Relaxed structures from a DFT study of one Ne atom on free-standing graphene with a six-atom hole (one ring) whose 6 rim atoms are replaced by N

They can include metastable forms, forms that only their symmetry keeps from distorting, and reference structures, such as a clean host or a free molecule. Many lattices were held, and may come from another functional. Learned potentials proposed many of the starting structures, and made any amorphous part.

A sheet (60 C, 6 N and 1 Ne atoms), relaxed in r2SCAN+rVV10:
67
Lattice="14.7365 0 0 -7.3683 12.7622 0 0 0 14" pbc="T T F"
C 3.619 0.743 6.182
C 6.133 0.706 6.183
C 8.605 0.706 6.183
C 11.119 0.743 6.182
N 2.461 1.42 6.181
C 4.888 1.411 6.182
C 7.369 1.41 6.182
C 9.849 1.411 6.182
N 12.277 1.419 6.181
N 0.001 2.84 6.181
C 2.453 2.761 6.182
C 4.899 2.827 6.182
C 7.369 2.836 6.183
C 9.839 2.827 6.183
C 12.284 2.761 6.182
C -1.165 3.505 6.182
C 1.166 3.504 6.182
C 3.667 3.526 6.182
C 6.139 3.543 6.183
C 8.599 3.543 6.183
C 11.07 3.526 6.183
C -1.221 4.938 6.182
C 1.222 4.938 6.182
C 3.679 4.956 6.183
C 6.142 4.962 6.183
C 8.596 4.962 6.183
C 11.059 4.956 6.183
C -2.453 5.663 6.183
C 0.001 5.655 6.182
C 2.454 5.663 6.182
C 4.907 5.675 6.183
C 7.369 5.673 6.183
C 9.831 5.675 6.183
C -2.462 7.086 6.183
C 0 7.088 6.183
C 2.463 7.086 6.183
C 4.915 7.097 6.183
C 7.369 7.105 6.183
C 9.823 7.097 6.183
C -3.69 7.804 6.183
C -1.227 7.799 6.183
C 1.228 7.799 6.183
C 3.69 7.804 6.183
C 6.148 7.822 6.182
C 8.59 7.823 6.183
C -3.701 9.235 6.183
C -1.229 9.217 6.183
C 1.23 9.217 6.183
C 3.702 9.234 6.182
C 6.204 9.256 6.182
C 8.534 9.256 6.182
C -2.47 9.934 6.183
C 0 9.924 6.183
C 2.47 9.933 6.183
N 7.369 9.921 6.181
C -4.915 10 6.182
C 4.916 10 6.182
N -4.908 11.341 6.181
C -2.48 11.35 6.183
C 2.481 11.35 6.182
N 4.909 11.341 6.181
C 0 11.35 6.183
C -3.75 12.018 6.182
C 3.751 12.018 6.182
C -1.236 12.055 6.183
C 1.237 12.055 6.183
Ne 14.725 0.008 7.819

A sheet (60 C, 6 N and 1 Ne atoms), relaxed in r2SCAN+rVV10:
67
Lattice="14.7365 0 0 -7.3683 12.7622 0 0 0 14" pbc="T T F"
C 3.618 0.744 0.002
C 6.132 0.707 0.003
C 8.604 0.707 0.003
C 11.119 0.744 0.002
N 2.459 1.42 0.001
C 4.887 1.412 0.003
C 7.368 1.411 0.003
C 9.849 1.412 0.003
N 12.277 1.42 0.001
N 0 2.84 0.001
C 2.452 2.762 0.002
C 4.898 2.828 0.003
C 7.368 2.837 0.003
C 9.838 2.828 0.003
C 12.284 2.761 0.002
C -1.165 3.505 0.002
C 1.165 3.505 0.002
C 3.666 3.527 0.003
C 6.138 3.544 0.003
C 8.598 3.544 0.003
C 11.07 3.527 0.003
C -1.221 4.939 0.003
C 1.221 4.939 0.003
C 3.678 4.957 0.003
C 6.141 4.963 0.004
C 8.595 4.963 0.004
C 11.058 4.957 0.003
C -2.454 5.664 0.003
C 0 5.656 0.003
C 2.453 5.664 0.003
C 4.906 5.676 0.004
C 7.368 5.674 0.004
C 9.83 5.676 0.003
C -2.462 7.087 0.003
C 0 7.088 0.003
C 2.462 7.087 0.003
C 4.914 7.098 0.004
C 7.368 7.106 0.003
C 9.822 7.098 0.003
C -3.69 7.805 0.003
C -1.227 7.8 0.003
C 1.227 7.8 0.003
C 3.69 7.805 0.003
C 6.147 7.824 0.003
C 8.589 7.824 0.003
C -3.702 9.236 0.003
C -1.23 9.218 0.003
C 1.229 9.218 0.003
C 3.701 9.235 0.003
C 6.203 9.258 0.002
C 8.533 9.258 0.002
C -2.471 9.935 0.003
C 0 9.925 0.003
C 2.47 9.934 0.003
N 7.368 9.923 0.002
C -4.916 10.001 0.002
C 4.915 10.001 0.002
N -4.91 11.343 0.001
N 4.909 11.342 0.002
C -2.481 11.351 0.003
C 0 11.351 0.003
C 2.48 11.351 0.003
C -3.751 12.019 0.002
C 3.75 12.019 0.002
C -1.237 12.056 0.003
C 1.236 12.056 0.003
Ne -7.364 12.759 1.708
